Relaxed structures from a DFT study of the aqueous cleavage of the Zr-N bond of Zr(OH)3-NHZr(OH)3 (a cluster model of the oxidised surface of a nitride of Zr) by H3PO4; 3 further explicit waters

They can include metastable forms and fragments. Learned potentials proposed many of the starting structures.

The reactants' complex (16 H, 1 N, 13 O, 1 P and 2 Zr atoms, singlet), relaxed in B3LYP-D4 in a continuum of water:
33
pbc="F F F"
O 0.559 2.857 2.559
Zr 0.815 1.997 0.78
O 1.151 3.649 -0.266
O -1.408 2.115 0.294
N 0.821 0.8 -1.261
Zr 0.804 -1.377 -1.344
O 0.314 -2.207 0.44
O -1.079 -1.348 -2.092
O 2.859 -1.015 -0.412
O -4.601 -1.434 1.299
P -3.227 -1.11 0.817
O -2.558 0.105 1.45
O -2.297 -2.391 1.058
O -3.275 -0.912 -0.765
O 1.773 -2.203 -2.847
O 2.683 1.168 0.965
O 0.043 0.106 1.818
H 0.27 2.573 3.436
H 1.217 3.928 -1.188
H -1.978 1.358 0.643
H 0.048 1.175 -1.819
H 0.803 -2.943 0.841
H -1.296 -1.275 -3.034
H 2.9 -0.182 0.171
H -0.957 0.054 1.819
H 0.309 -0.772 1.451
H -1.331 -2.291 0.822
H 2.316 -3.004 -2.868
H -1.697 2.31 -0.61
H 1.676 1.148 -1.712
H 3.125 1.148 1.827
H -2.401 -1.052 -1.258
H 3.617 -0.977 -1.016

The products' complex (16 H, 1 N, 13 O, 1 P and 2 Zr atoms, singlet), relaxed in B3LYP-D4 in a continuum of water:
33
pbc="F F F"
O -3.179 -0.173 -0.9
Zr -2.291 -1.565 0.148
O -3.585 -2.98 0.562
O -1.984 -0.451 1.838
N -0.212 -2.387 0.851
Zr 1.648 1.69 0.828
O 2.61 2.456 -0.83
O 3.241 1.14 1.896
O 1.202 3.429 1.71
O -1.616 1.45 -2.435
P -0.206 1.24 -1.956
O -0.042 1.511 -0.43
O 0.738 2.318 -2.675
O 0.364 -0.159 -2.253
O 1.928 -0.441 -0.153
O -1.182 -2.107 -1.718
O 0.373 0.525 2.293
H -2.712 0.469 -1.495
H -4.528 -3.044 0.351
H -2.631 0.244 2.032
H 0.565 -1.761 0.594
H 3.503 2.175 -1.075
H 3.795 0.352 1.966
H 0.593 4.119 1.411
H -0.001 -3.3 0.438
H 0.798 -0.053 2.944
H 1.562 2.458 -2.11
H -0.173 -2.502 1.868
H 1.444 -0.465 -1.032
H -0.537 -1.345 -1.988
H -1.764 -2.248 -2.483
H 2.832 -0.751 -0.312
H -0.554 0.154 2.116

An intermediate (16 H, 1 N, 13 O, 1 P and 2 Zr atoms, singlet), relaxed in B3LYP-D4 in a continuum of water:
33
pbc="F F F"
O -0.549 -2.795 1.586
Zr -1.122 -2.575 -0.364
O -2.724 -3.616 -0.908
O 0.323 -3.581 -1.193
N -0.661 -0.827 -1.677
Zr 0.944 0.736 -1.184
O -0.948 1.974 -0.611
O 2.353 -0.588 -1.6
O 0.807 1.673 -2.936
O 0.608 1.717 3.062
P -0.011 0.656 2.19
O 0.809 0.413 0.879
O -1.463 0.935 1.777
O 0.049 -0.71 3.007
O 2.221 2.47 -0.538
O -2.539 -1.074 0.566
O 2.406 3.28 1.922
H 0.086 -3.494 1.803
H -2.714 -4.398 -1.479
H 1.128 -3.851 -1.647
H -0.396 -1.22 -2.588
H -1.682 2.069 -1.237
H 2.642 -1.425 -1.21
H 0.406 2.488 -3.265
H 1.718 2.718 2.388
H 2.1 4.195 2.017
H -1.329 1.674 0.264
H 2.301 2.814 0.413
H 2.4 3.206 -1.142
H -1.536 -0.32 -1.843
H -3.273 -0.745 0.024
H -0.203 -1.529 2.463
H -2.152 -0.27 1.061

A reactant or product on its own (5 H, 7 O, 1 P and 1 Zr atoms, singlet), relaxed in B3LYP-D4 in a continuum of water:
14
pbc="F F F"
O -0.014 -3.252 0.842
P -0.524 -1.868 0.758
O -0.138 -1.008 2.035
O -2.119 -1.932 0.732
O -0.083 -1.044 -0.474
Zr 0.564 0.858 -0.909
O 2.287 0.828 -1.847
O -0.811 1.885 -1.857
O 0.724 1.38 1.005
H 0.159 -0.078 1.829
H -2.563 -1.068 0.668
H 2.528 1.218 -2.7
H -1.552 2.412 -1.522
H 1.542 1.668 1.441
